Relaxed structures from a DFT study of the I2 stacking fault on (0001) in a random wurtzite Ga0.5In0.5N alloy

They can include metastable forms and reference structures, such as a clean host or a free molecule. Learned potentials proposed many of the starting structures, and made any amorphous part.

The alloy (36 Ga, 36 In and 72 N atoms), relaxed in r2SCAN:
144
Lattice="10.0878 -5.8242 0 0 11.6484 0 1.6813 -0.9707 16.3662" pbc="T T T"
Ga 3.396 -1.95 0.343
In 6.695 -1.884 0.289
In 10.086 -1.878 0.343
In 1.701 0.939 0.345
Ga 5.045 0.94 0.339
Ga 10.032 3.811 0.335
Ga 3.481 3.891 0.297
In 1.737 6.841 0.286
In 5.081 6.772 0.311
Ga 8.359 0.959 0.353
Ga 6.685 3.822 0.362
In 8.38 6.756 0.378
N 8.401 0.739 2.297
N 5.007 0.791 2.296
N 6.582 3.947 2.33
N 10.049 3.855 2.259
N 3.511 4 2.251
N 3.528 -2.025 2.35
N 1.857 6.867 2.427
N 8.382 -4.707 2.512
N 6.717 -1.967 2.459
N 9.973 -1.99 2.513
N 1.515 1.066 2.473
N 5.124 6.845 2.485
Ga 5.093 -1.008 3.022
In 6.719 1.886 3.01
In 10.069 1.878 3.039
In 3.36 1.99 3.018
Ga 5.034 4.945 3.018
Ga 3.458 7.763 3.049
In 1.709 10.642 3.01
Ga 6.751 -3.829 3.087
Ga 8.348 -1.058 3.083
In 1.72 4.833 3.09
In 8.381 4.87 3.084
Ga 10.026 -3.855 3.154
N 6.886 -3.82 5.034
N 5.156 -0.827 5.004
N 4.929 4.974 4.986
N 3.343 7.673 5.013
N 10.078 -3.908 5.148
N 8.301 -1.062 5.053
N 6.854 1.907 5.175
N 9.936 1.94 5.179
N 3.239 2.074 5.178
N 1.751 4.758 5.244
N 8.531 4.757 5.235
N 1.578 10.71 5.153
In 5.086 -2.88 5.678
Ga 8.457 -2.917 5.731
Ga 6.799 0.016 5.742
Ga 3.319 5.839 5.742
In 3.347 0.049 5.797
Ga 1.596 2.881 5.84
In 5.08 2.985 5.771
In 6.75 5.831 5.762
Ga 10.094 5.817 5.82
In 10.031 -0.077 5.852
Ga 8.413 2.9 5.878
In 1.63 8.695 5.853
N 8.534 -2.869 7.691
N 6.902 0.101 7.728
N 3.192 5.948 7.721
N 5.058 -2.883 7.796
N 1.503 2.828 7.836
N 10.188 5.717 7.797
N 8.416 2.924 7.873
N 5.185 3.079 7.909
N 6.751 5.728 7.89
N 10.045 -0.029 8
N 3.255 0.099 7.953
N 1.505 8.641 8.022
In 3.277 3.91 8.432
In 8.474 -4.846 8.542
In 6.81 -1.911 8.499
Ga 10.033 -1.94 8.517
Ga 1.592 0.954 8.514
In 5.116 1.033 8.488
Ga 8.462 1.041 8.522
Ga 10.023 3.882 8.53
Ga 1.579 6.747 8.538
Ga 6.82 3.916 8.553
In 5.015 6.77 8.554
In 3.314 9.685 8.565
N 9.872 -1.894 10.497
N 1.5 0.894 10.492
N 8.504 1.099 10.506
N 3.332 3.884 10.549
N 6.876 4.019 10.524
N 9.95 3.988 10.514
N 1.568 6.662 10.497
N 6.762 -2.101 10.644
N 5.096 0.976 10.61
N 8.398 -4.804 10.705
N 5.197 6.807 10.698
N 3.525 9.54 10.694
Ga 10.022 -0.021 11.142
In 3.332 -0.032 11.217
In 1.568 2.942 11.229
In 5.123 3.001 11.246
Ga 8.394 2.974 11.186
Ga 9.989 5.831 11.211
In 1.597 8.702 11.173
Ga 8.387 -2.932 11.308
In 6.825 -0.051 11.266
Ga 6.803 5.849 11.295
In 3.38 5.852 11.329
Ga 5.162 8.661 11.311
N 10.046 -0.127 13.115
N 8.227 2.94 13.158
N 9.94 5.903 13.165
N 8.43 -2.909 13.311
N 6.761 5.817 13.301
N 5.224 8.62 13.274
N 1.63 8.706 13.301
N 6.729 -0.181 13.383
N 3.351 -0.009 13.352
N 1.706 3.13 13.389
N 5.062 3.07 13.39
N 3.529 5.799 13.48
Ga 8.375 -4.818 13.879
Ga 10.059 -1.907 13.921
In 1.604 1.045 13.922
Ga 6.749 -2.013 13.986
In 5.085 1.015 14.026
In 8.409 0.955 14.013
Ga 3.43 3.92 14.029
Ga 6.723 3.931 13.953
In 9.981 3.909 13.968
In 1.644 6.701 13.995
Ga 5.164 6.787 13.965
In 3.436 9.601 13.994
N 8.432 -4.829 15.826
N 10.073 -1.768 15.881
N 6.798 3.76 15.933
N 5.116 6.945 15.92
N 6.577 -1.862 15.965
N 1.667 0.973 16.022
N 3.541 3.814 15.988
N 11.621 0.974 16.141
N 10.038 3.713 16.125
N 8.39 0.943 16.197
N 5.183 1.027 16.177
N 3.344 9.516 16.167

The alloy (36 Ga, 36 In and 72 N atoms), relaxed in r2SCAN:
144
Lattice="10.0878 -5.8242 0 0 11.6484 0 -1.6813 -0.9707 16.3569" pbc="T T T"
Ga 3.398 -1.951 0.321
In 6.691 -1.889 0.34
Ga 5.044 0.917 0.337
Ga 6.686 3.811 0.339
Ga 3.49 3.886 0.328
In -0.007 3.957 0.305
In 5.085 6.757 0.328
In 1.752 6.856 0.275
In 1.7 0.95 0.37
Ga 8.349 0.961 0.37
Ga 10.039 3.826 0.362
In 8.366 6.771 0.378
N 3.523 -2.035 2.297
N 5.004 0.731 2.286
N 8.384 0.75 2.325
N 6.592 3.916 2.282
N 3.52 3.99 2.308
N -0.023 9.715 2.307
N 1.896 6.91 2.412
N 8.351 -4.674 2.511
N 6.717 -1.981 2.531
N 1.51 1.108 2.507
N -0.122 3.869 2.454
N 5.137 6.791 2.506
Ga 5.052 -1.063 3.048
In 1.756 -0.97 3.019
In 6.671 1.881 3.001
In 3.406 1.96 3.043
In 1.694 4.878 3.032
In 8.338 4.897 3.042
In -0.003 7.701 3.009
Ga 3.513 7.785 3.034
Ga 8.368 -1.053 3.113
Ga -0.101 2.028 3.113
Ga 5.092 4.883 3.063
Ga 6.715 -3.856 3.161
N 4.942 -1.056 5.025
N 3.548 7.831 4.991
N 6.714 -3.9 5.141
N 8.452 -1.055 5.099
N 6.578 1.957 5.145
N -0.145 2.07 5.082
N 5.178 4.769 5.057
N 1.814 -0.845 5.181
N 3.501 1.916 5.202
N 8.295 4.9 5.174
N 1.566 4.974 5.17
N -0.048 7.655 5.154
Ga 5.1 -2.903 5.719
In 3.434 5.831 5.746
In 1.743 8.722 5.717
Ga 8.322 -2.925 5.786
In 6.679 -0.063 5.811
Ga 3.464 0.023 5.78
In -0.025 0.07 5.803
In 1.694 2.941 5.79
Ga 5.059 2.93 5.833
Ga -0.083 5.808 5.785
Ga 6.712 5.828 5.791
In 8.33 2.892 5.888
N 5.174 -2.865 7.679
N 8.232 -2.988 7.793
N 3.563 0.103 7.756
N 5.065 2.942 7.84
N 6.809 5.72 7.772
N -0.199 5.915 7.754
N 1.71 8.736 7.832
N 1.819 3.054 7.928
N 3.41 5.721 7.877
N 6.69 -0.022 7.969
N -0.114 0.104 7.958
N 8.225 2.822 8.05
Ga 8.306 -4.865 8.493
In 3.455 -1.915 8.506
Ga 6.676 -1.931 8.495
Ga 8.299 0.921 8.549
In 1.76 1.011 8.5
Ga 5.114 1.054 8.51
In -0.087 3.885 8.452
Ga 3.461 3.908 8.539
Ga 6.657 3.895 8.531
In 1.651 6.732 8.547
In 5.111 6.812 8.544
In -0.038 9.681 8.561
N 8.215 -4.923 10.478
N 6.51 -1.891 10.482
N 8.288 0.838 10.504
N 5.147 1.106 10.498
N 3.512 4.016 10.514
N 6.583 3.995 10.514
N 3.4 -2.1 10.648
N 1.732 0.97 10.618
N -0.037 3.876 10.565
N 1.83 6.798 10.694
N 5.032 6.847 10.702
N 0.16 9.542 10.691
Ga 6.659 -0.02 11.142
In 8.283 -2.883 11.238
In -0.04 -0.03 11.21
In 8.32 2.881 11.167
In 1.762 2.996 11.242
Ga 5.031 2.977 11.185
Ga 6.621 5.835 11.21
Ga 5.026 -2.93 11.302
In 3.466 -0.05 11.262
In 0.012 5.849 11.331
Ga 3.439 5.846 11.289
Ga 1.796 8.658 11.302
N 6.685 -0.129 13.115
N 4.866 2.941 13.157
N 6.574 5.905 13.165
N 5.069 -2.91 13.302
N -0.011 -0.007 13.345
N 8.355 2.881 13.297
N 3.401 5.813 13.293
N 1.86 8.619 13.267
N 8.427 -2.694 13.402
N 3.363 -0.183 13.379
N 1.7 3.067 13.386
N 0.162 5.801 13.484
In 8.33 -4.784 13.92
Ga 6.686 -1.906 13.924
Ga 3.358 3.93 13.949
Ga 5.009 6.834 13.878
Ga 3.392 -2.018 13.977
In 8.364 0.881 14.003
In 1.721 1.015 14.028
In 5.044 0.951 14.005
Ga 0.074 3.92 14.03
In 6.622 3.91 13.966
Ga 1.807 6.785 13.953
In 0.073 9.605 13.987
N 5.057 6.83 15.826
N 3.226 -1.875 15.949
N 6.69 -1.764 15.884
N 3.432 3.754 15.926
N 1.772 6.941 15.903
N 8.392 -4.855 16.02
N 0.192 3.818 15.994
N 6.682 3.719 16.126
N 5.023 0.932 16.184
N 1.823 1.026 16.184
N 8.256 0.982 16.16
N -0.02 9.527 16.164

The alloy (36 Ga, 36 In and 72 N atoms), relaxed in r2SCAN:
144
Lattice="10.0878 -5.8242 0 0 11.6484 0 0 1.9414 16.3595" pbc="T T T"
In 6.704 -1.893 0.315
In 10.085 -1.87 0.322
Ga 5.05 0.929 0.324
Ga 6.681 3.813 0.343
Ga 3.485 3.902 0.319
In 1.741 6.856 0.266
Ga 3.404 9.702 0.325
In 1.706 0.942 0.373
Ga 8.361 0.963 0.372
Ga 10.023 3.81 0.356
In 5.075 6.77 0.354
In 8.37 6.76 0.361
N 5.011 0.756 2.266
N 8.409 0.752 2.33
N 6.575 3.918 2.289
N 10.026 3.855 2.294
N 3.513 4.023 2.293
N 3.543 9.636 2.309
N 1.875 6.902 2.394
N 6.751 -1.993 2.497
N 9.975 -1.972 2.479
N 1.532 1.073 2.518
N 5.109 6.829 2.548
N 8.364 6.95 2.486
Ga 5.115 -1.038 3.005
In 6.687 1.874 2.999
In 3.409 1.996 3.009
In 1.718 10.624 2.996
Ga 10.001 -3.831 3.102
Ga 8.374 -1.05 3.119
In 1.693 4.882 3.06
Ga 5.084 4.909 3.064
In 8.327 4.888 3.057
In 0.013 7.693 3.075
Ga 3.445 7.815 3.051
Ga 6.746 7.787 3.146
N 5.207 -0.911 4.966
N 3.254 7.902 5.01
N 9.966 -3.822 5.058
N 8.392 -0.995 5.117
N 5.176 4.823 5.053
N 6.844 7.69 5.116
N 1.65 10.56 5.144
N 6.627 1.852 5.151
N 3.493 2.102 5.171
N 8.256 4.859 5.19
N 1.552 4.976 5.207
N 0.054 7.664 5.238
In 3.425 0.014 5.704
Ga 6.773 -0.016 5.727
In 3.412 5.889 5.743
In 5.085 8.746 5.741
Ga 8.397 -2.917 5.776
Ga 9.993 -0.035 5.838
In 1.63 2.952 5.82
Ga 5.135 2.965 5.78
Ga 6.72 5.835 5.819
In 10.025 5.825 5.846
Ga 1.632 8.722 5.783
In 8.366 2.854 5.881
N 6.852 0.027 7.69
N 8.5 -3.028 7.76
N 9.9 -0.093 7.834
N 3.396 0.011 7.82
N 5.233 3.04 7.755
N 6.73 5.846 7.831
N 1.508 8.828 7.755
N 3.507 5.977 7.886
N 5.079 8.632 7.87
N 8.369 2.886 8.022
N 1.557 2.997 7.971
N 9.91 5.731 8.019
In 1.597 6.792 8.438
Ga 9.983 -1.968 8.511
In 6.793 -1.944 8.54
In 5.14 1.011 8.497
Ga 8.349 0.968 8.517
Ga 9.992 3.834 8.546
In 3.423 3.938 8.487
Ga 6.788 3.97 8.525
Ga 5.137 6.821 8.536
Ga 8.337 6.795 8.513
In 1.643 0.931 8.567
In 3.341 9.661 8.555
N 9.897 -2.019 10.49
N 8.19 1.018 10.496
N 9.976 3.755 10.504
N 6.825 4.021 10.508
N 5.19 6.929 10.511
N 8.262 6.904 10.502
N 5.082 0.816 10.644
N 3.409 3.889 10.608
N 1.649 6.788 10.555
N 6.714 -1.893 10.701
N 1.843 0.803 10.695
N 3.516 9.715 10.699
Ga 8.341 2.893 11.137
Ga 8.302 -2.906 11.212
In 9.969 0.027 11.234
In 1.645 2.879 11.213
In 10 5.795 11.169
In 3.444 5.91 11.248
Ga 6.71 5.891 11.185
Ga 3.481 -0.076 11.307
Ga 6.705 -0.02 11.304
In 5.141 2.866 11.261
In 1.698 8.76 11.327
Ga 5.12 8.758 11.29
N 8.366 2.783 13.11
N 8.256 -2.832 13.168
N 6.543 5.856 13.157
N 3.541 -0.116 13.271
N 6.75 0.001 13.306
N 1.672 2.903 13.349
N 10.037 5.796 13.296
N 5.081 8.727 13.293
N 5.044 2.732 13.379
N 0.023 6.04 13.397
N 3.382 5.981 13.39
N 1.847 8.712 13.481
Ga 6.687 -1.906 13.879
In 10.014 -1.871 13.923
Ga 8.373 1.006 13.921
In 1.753 0.866 13.995
Ga 5.073 0.896 13.977
In 10.046 3.792 13.991
In 3.402 3.929 14.031
In 6.729 3.864 14.002
Ga 1.752 6.832 14.028
Ga 5.039 6.848 13.955
In 8.301 6.82 13.965
Ga 3.489 9.698 13.958
N 6.733 -1.917 15.827
N 4.911 1.042 15.949
N 8.384 1.15 15.883
N 5.113 6.681 15.934
N 3.449 9.856 15.91
N 10.081 -1.943 16.026
N 1.866 6.731 15.989
N 9.935 3.89 16.139
N 8.357 6.624 16.119
N 6.713 3.847 16.183
N 3.502 3.947 16.187
N 1.657 12.431 16.174

The alloy (36 Ga, 36 In and 72 N atoms), relaxed in r2SCAN:
144
Lattice="10.0878 -5.8242 0 0 11.6484 0 -1.6813 0.9707 16.3622" pbc="T T T"
Ga 3.412 -1.955 0.349
In 6.694 -1.885 0.299
Ga 5.057 0.926 0.327
Ga 6.692 3.817 0.335
Ga 3.485 3.891 0.316
In -0.001 3.955 0.319
In 1.744 6.84 0.256
In 5.084 6.768 0.336
In 1.697 0.955 0.374
Ga 8.354 0.967 0.371
Ga 10.012 3.813 0.359
In 8.364 6.762 0.376
N 5.035 0.754 2.272
N 8.394 0.769 2.332
N 6.599 3.937 2.273
N 3.516 3.988 2.29
N -0.089 9.688 2.299
N 3.551 -2.038 2.355
N 1.877 6.855 2.379
N 8.337 -4.677 2.504
N 6.728 -1.962 2.472
N 1.505 1.091 2.518
N -0.119 3.856 2.471
N 5.128 6.817 2.524
In 6.687 1.915 3.015
In 3.415 1.951 3.006
Ga 5.088 4.891 3.032
In 0.03 7.687 3.035
Ga 3.453 7.741 3.046
In 1.707 10.63 2.952
Ga 6.724 -3.803 3.14
Ga 5.117 -1.017 3.056
Ga 8.361 -1.046 3.083
Ga -0.119 2.009 3.119
In 1.703 4.842 3.079
In 8.319 4.917 3.099
N 8.391 -1.07 5.048
N 5.174 4.788 4.988
N 3.273 7.65 4.995
N 6.79 -3.742 5.111
N 5.218 -0.864 5.056
N -0.172 2.006 5.091
N 1.648 10.632 5.074
N 3.509 1.865 5.15
N 6.654 2.064 5.172
N 1.558 4.824 5.235
N 0.103 7.637 5.183
N 8.26 4.971 5.254
In 3.437 -1.957 5.689
In 1.63 1.001 5.694
Ga -0.103 3.856 5.746
In 5.082 6.781 5.746
Ga 8.326 -4.766 5.805
Ga 6.77 -1.885 5.76
In 8.353 0.929 5.806
Ga 5.116 1.007 5.805
In 3.423 3.889 5.825
Ga 6.706 3.918 5.837
Ga 1.718 6.723 5.778
In -0.073 9.667 5.831
N -0.175 3.796 7.713
N 1.854 6.668 7.748
N 3.396 -1.958 7.803
N 6.802 -1.8 7.762
N 1.651 0.964 7.827
N 5.16 1.101 7.796
N 6.727 3.932 7.846
N 8.226 6.877 7.799
N 8.252 1.034 7.947
N 5.074 6.692 7.891
N 3.532 3.957 7.974
N -0.168 9.562 7.968
Ga 8.313 -2.896 8.439
In -0.023 5.819 8.426
In 3.425 0.031 8.521
Ga 6.675 0.052 8.509
Ga 8.277 2.882 8.543
In 1.672 2.983 8.471
Ga 5.135 2.975 8.523
Ga 3.461 5.833 8.538
Ga 6.691 5.821 8.5
In -0.094 11.632 8.523
In 5.123 -2.915 8.563
In 1.7 8.669 8.556
N 8.238 -2.981 10.436
N 6.51 0.054 10.496
N 8.259 2.802 10.506
N 5.156 3.025 10.51
N -0.005 5.822 10.545
N 6.619 5.915 10.496
N 3.507 5.969 10.513
N 1.698 2.937 10.599
N 5.044 -2.867 10.72
N 3.394 -0.152 10.667
N 1.846 8.744 10.705
N 0.153 11.495 10.665
In 8.3 -0.937 11.209
In -0.041 1.907 11.229
In 3.44 1.907 11.243
Ga 6.656 1.919 11.17
In 8.339 4.823 11.205
Ga 5.042 4.917 11.165
Ga 6.643 7.771 11.19
Ga 5.024 -0.985 11.308
In 1.774 4.946 11.27
In 0.007 7.803 11.302
Ga 3.447 7.792 11.309
Ga 1.789 10.606 11.304
N 6.687 1.813 13.131
N 4.867 4.888 13.143
N 6.586 -3.801 13.151
N 5.069 -0.966 13.311
N 8.367 4.826 13.325
N 3.403 7.757 13.306
N 1.85 10.564 13.271
N 8.431 -0.754 13.379
N 3.358 1.766 13.368
N -0.012 1.929 13.363
N 1.706 5.007 13.403
N 0.165 7.742 13.466
Ga 5.016 -2.875 13.873
In 8.33 -2.836 13.924
Ga 6.695 0.034 13.925
Ga 3.386 -0.07 13.97
In 8.37 2.818 14.004
In 5.042 2.897 13.997
In 1.721 2.955 14.038
Ga 0.072 5.861 14.018
Ga 3.364 5.875 13.957
In 6.622 5.856 13.959
Ga 1.804 8.73 13.956
In 0.078 11.546 14.028
N 5.06 -2.885 15.822
N 3.219 0.073 15.948
N 6.706 0.181 15.886
N 3.434 5.704 15.934
N 1.766 8.886 15.913
N 8.388 -2.913 16.025
N 0.187 5.75 15.978
N 6.678 5.663 16.111
N 5.03 2.88 16.177
N 8.256 2.92 16.152
N 1.823 2.966 16.192
N -0.02 11.46 16.21

The alloy (36 Ga, 36 In and 72 N atoms), relaxed in r2SCAN:
144
Lattice="10.0878 -5.8242 0 0 11.6484 0 0 -1.9414 16.3614" pbc="T T T"
Ga 3.411 -1.956 0.349
In 6.697 -1.882 0.305
In 10.085 -1.868 0.31
Ga 5.056 0.924 0.326
Ga 6.693 3.817 0.333
Ga 3.484 3.885 0.32
In 1.74 6.842 0.251
In 1.697 0.954 0.37
Ga 8.356 0.97 0.367
Ga 10.012 3.82 0.355
In 5.082 6.769 0.35
In 8.367 6.764 0.373
N 5.035 0.747 2.271
N 8.402 0.771 2.322
N 6.606 3.932 2.272
N 9.998 3.878 2.291
N 3.513 3.974 2.296
N 3.547 -2.04 2.358
N 1.866 6.86 2.374
N 8.35 -4.67 2.504
N 6.735 -1.959 2.476
N 9.97 -1.959 2.462
N 1.502 1.092 2.512
N 5.126 6.818 2.546
In 1.705 -1.013 2.957
In 3.412 1.931 3.018
In 6.694 1.902 3.008
Ga 5.088 4.878 3.022
In 0.023 7.707 3.031
Ga 6.741 -3.798 3.143
Ga 9.981 -3.798 3.121
Ga 5.117 -1.025 3.056
Ga 8.368 -1.035 3.085
In 1.702 4.848 3.071
In 8.321 4.925 3.102
Ga 3.435 7.741 3.054
N 5.172 4.76 4.976
N 3.237 7.638 5.011
N 9.943 -3.77 5.095
N 6.82 -3.738 5.116
N 1.646 -1.013 5.077
N 8.401 -1.044 5.05
N 5.219 -0.891 5.053
N 3.502 1.808 5.167
N 6.667 2.027 5.16
N 1.567 4.839 5.227
N 0.083 7.698 5.171
N 8.247 4.993 5.259
In 3.43 -1.968 5.69
In 1.604 0.987 5.736
In 5.088 6.777 5.672
Ga 8.376 -4.737 5.814
Ga 6.787 -1.881 5.756
Ga 9.996 -1.917 5.769
In 8.386 0.942 5.848
Ga 5.136 0.97 5.802
In 3.418 3.849 5.789
Ga 6.707 3.881 5.805
Ga 1.648 6.728 5.786
In 10.004 3.894 5.866
N 8.482 -4.707 7.802
N 3.375 -1.962 7.813
N 9.924 -1.851 7.754
N 6.842 -1.786 7.757
N 5.22 1.021 7.798
N 6.74 3.77 7.781
N 1.544 6.664 7.765
N 5.067 6.77 7.792
N 1.501 0.873 7.887
N 3.508 3.742 7.92
N 8.422 1.026 8.002
N 9.908 3.945 8.019
Ga 9.977 -5.805 8.544
In 5.143 -2.893 8.522
Ga 8.368 -2.832 8.457
Ga 10.008 -0.026 8.481
In 3.395 0.062 8.458
Ga 6.795 0.064 8.52
In 1.588 2.929 8.462
Ga 5.151 2.885 8.504
In 6.791 5.796 8.536
In 1.638 8.686 8.511
Ga 8.333 2.917 8.565
In 3.362 5.783 8.564
N 9.9 -5.882 10.521
N 8.199 -2.836 10.455
N 9.976 -0.115 10.454
N 6.814 0.112 10.507
N 5.195 3.033 10.49
N 8.263 3.008 10.543
N 3.395 0.02 10.589
N 1.644 2.927 10.576
N 5.083 -3.067 10.664
N 3.523 5.84 10.708
N 6.719 5.863 10.702
N 1.848 8.567 10.655
Ga 8.346 -0.978 11.134
In 9.961 -3.835 11.24
In 1.647 -1.01 11.214
In 10.014 1.912 11.176
In 3.439 2.036 11.248
Ga 6.705 1.993 11.188
Ga 8.306 4.86 11.224
Ga 6.715 -3.899 11.289
In 5.122 -1.014 11.257
In 1.694 4.9 11.325
Ga 5.124 4.869 11.291
Ga 3.48 7.693 11.313
N 8.375 -1.096 13.103
N 6.54 1.966 13.159
N 8.256 4.934 13.176
N 6.756 -3.88 13.299
N 10.048 1.913 13.3
N 5.082 4.84 13.296
N 3.536 7.65 13.276
N 5.04 -1.152 13.377
N 1.674 -0.988 13.351
N 3.384 2.095 13.389
N 0.022 2.16 13.401
N 1.847 4.833 13.483
In 10.015 -5.754 13.918
Ga 8.374 -2.874 13.921
Ga 6.69 5.862 13.879
Ga 5.071 -2.987 13.973
In 10.048 -0.089 13.998
In 3.402 0.044 14.033
In 6.727 -0.024 13.996
Ga 1.754 2.948 14.022
In 8.302 2.936 13.954
Ga 5.038 2.96 13.96
Ga 3.49 5.816 13.961
In 1.758 8.631 14.019
N 6.735 5.854 15.829
N 4.901 -2.843 15.95
N 8.382 -2.725 15.88
N 5.111 2.794 15.94
N 3.451 5.972 15.917
N 10.071 -5.825 16.02
N 1.871 2.837 15.981
N 9.936 0.014 16.145
N 8.358 2.753 16.106
N 6.711 -0.033 16.175
N 3.505 0.052 16.187
N 1.662 8.548 16.201

The alloy (36 Ga, 36 In and 72 N atoms), relaxed in r2SCAN:
144
Lattice="10.0878 -5.8242 0 0 11.6484 0 1.6813 0.9707 16.3669" pbc="T T T"
In 1.745 6.847 0.246
In 6.697 -1.885 0.307
In 10.087 -1.869 0.31
Ga 5.056 0.923 0.327
Ga 6.69 3.817 0.33
Ga 10.023 3.824 0.345
Ga 3.484 3.89 0.318
In 5.08 6.765 0.347
Ga 3.406 9.692 0.344
In 1.691 0.948 0.365
Ga 8.354 0.97 0.366
In 8.371 6.767 0.366
N 5.033 0.745 2.272
N 8.399 0.772 2.327
N 6.6 3.93 2.272
N 10.026 3.889 2.276
N 3.51 3.986 2.294
N 3.537 9.604 2.349
N 1.877 6.877 2.369
N 6.738 -1.965 2.48
N 9.973 -1.959 2.465
N 1.492 1.092 2.502
N 5.125 6.81 2.54
N 8.361 6.977 2.495
Ga 5.102 -1.04 3.04
In 3.397 1.939 2.988
In 6.688 1.904 3.016
In 10.114 1.894 3.008
Ga 5.086 4.875 3.038
In 1.717 10.65 2.988
Ga 9.984 -3.796 3.136
Ga 8.374 -1.037 3.093
In 1.698 4.87 3.061
In 8.336 4.915 3.067
Ga 3.448 7.745 3.064
Ga 6.742 7.829 3.123
N 5.19 -0.929 5.023
N 5.16 4.746 5.007
N 3.268 7.641 5.032
N 9.943 -3.759 5.125
N 8.407 -1.051 5.073
N 3.478 1.837 5.122
N 10.17 1.909 5.138
N 6.83 7.86 5.081
N 1.675 10.683 5.113
N 6.648 2.03 5.182
N 1.55 4.91 5.207
N 8.281 4.961 5.207
Ga 6.773 -1.93 5.69
Ga 5.086 0.941 5.726
In 5.113 6.76 5.717
Ga 10.036 -1.892 5.798
In 1.616 1.033 5.8
In 8.397 0.962 5.822
In 3.352 3.863 5.771
Ga 6.74 3.904 5.806
Ga 1.64 6.795 5.789
Ga 8.378 6.857 5.789
In 3.415 9.667 5.756
In 10.039 3.908 5.879
N 6.735 -1.955 7.635
N 5.034 0.92 7.668
N 10.149 -1.804 7.8
N 6.882 3.939 7.806
N 8.424 6.703 7.768
N 1.537 6.878 7.778
N 3.202 3.774 7.907
N 5.189 6.642 7.865
N 3.221 9.556 7.904
N 1.496 1.046 7.973
N 8.51 1.116 7.969
N 10.096 3.946 8.032
In 5.085 2.919 8.441
In 8.439 -2.918 8.505
In 3.306 -0.031 8.501
In 6.761 -0.013 8.512
Ga 10.067 0.066 8.51
Ga 1.566 2.932 8.535
In 3.291 5.831 8.471
Ga 6.833 5.802 8.486
Ga 1.584 8.697 8.527
In 5.08 8.677 8.543
Ga 8.467 2.994 8.571
Ga 10.015 5.849 8.556
N 9.899 0.062 10.501
N 1.496 2.855 10.513
N 8.494 3.038 10.548
N 6.878 5.948 10.479
N 9.947 5.93 10.537
N 1.556 8.611 10.492
N 3.53 -0.159 10.646
N 5.084 2.906 10.572
N 3.342 5.831 10.583
N 8.389 -2.869 10.679
N 6.751 -0.171 10.653
N 5.216 8.747 10.69
Ga 9.983 -3.867 11.211
In 3.325 1.906 11.217
Ga 10.022 1.929 11.166
In 5.136 4.927 11.238
Ga 8.391 4.917 11.196
In 1.607 10.651 11.172
Ga 5.154 -1.051 11.311
Ga 8.394 -0.991 11.288
In 6.808 1.882 11.26
In 1.574 4.895 11.257
In 3.384 7.809 11.319
Ga 6.808 7.778 11.29
N 10.051 1.817 13.129
N 9.934 -3.795 13.165
N 8.223 4.888 13.165
N 5.215 -1.088 13.272
N 8.433 -0.967 13.3
N 6.764 7.753 13.294
N 1.641 10.653 13.298
N 6.719 1.758 13.38
N 3.355 1.931 13.35
N 5.068 5.004 13.383
N 1.707 5.075 13.413
N 3.532 7.746 13.478
Ga 8.369 -2.873 13.882
Ga 10.054 0.038 13.93
In 1.606 2.984 13.917
In 3.44 -0.102 14.012
Ga 6.75 -0.077 13.978
In 8.403 2.894 14.001
In 5.083 2.956 14.041
Ga 3.44 5.861 14.022
Ga 6.72 5.875 13.961
In 9.985 5.856 13.956
In 1.645 8.65 14
Ga 5.172 8.728 13.96
N 8.416 -2.884 15.831
N 10.064 0.184 15.89
N 6.792 5.705 15.939
N 5.135 8.885 15.914
N 6.583 0.068 15.955
N 1.666 2.914 16.017
N 3.554 5.753 15.983
N 11.618 2.926 16.149
N 10.041 5.664 16.109
N 8.391 2.88 16.18
N 5.184 2.965 16.196
N 3.347 11.461 16.187
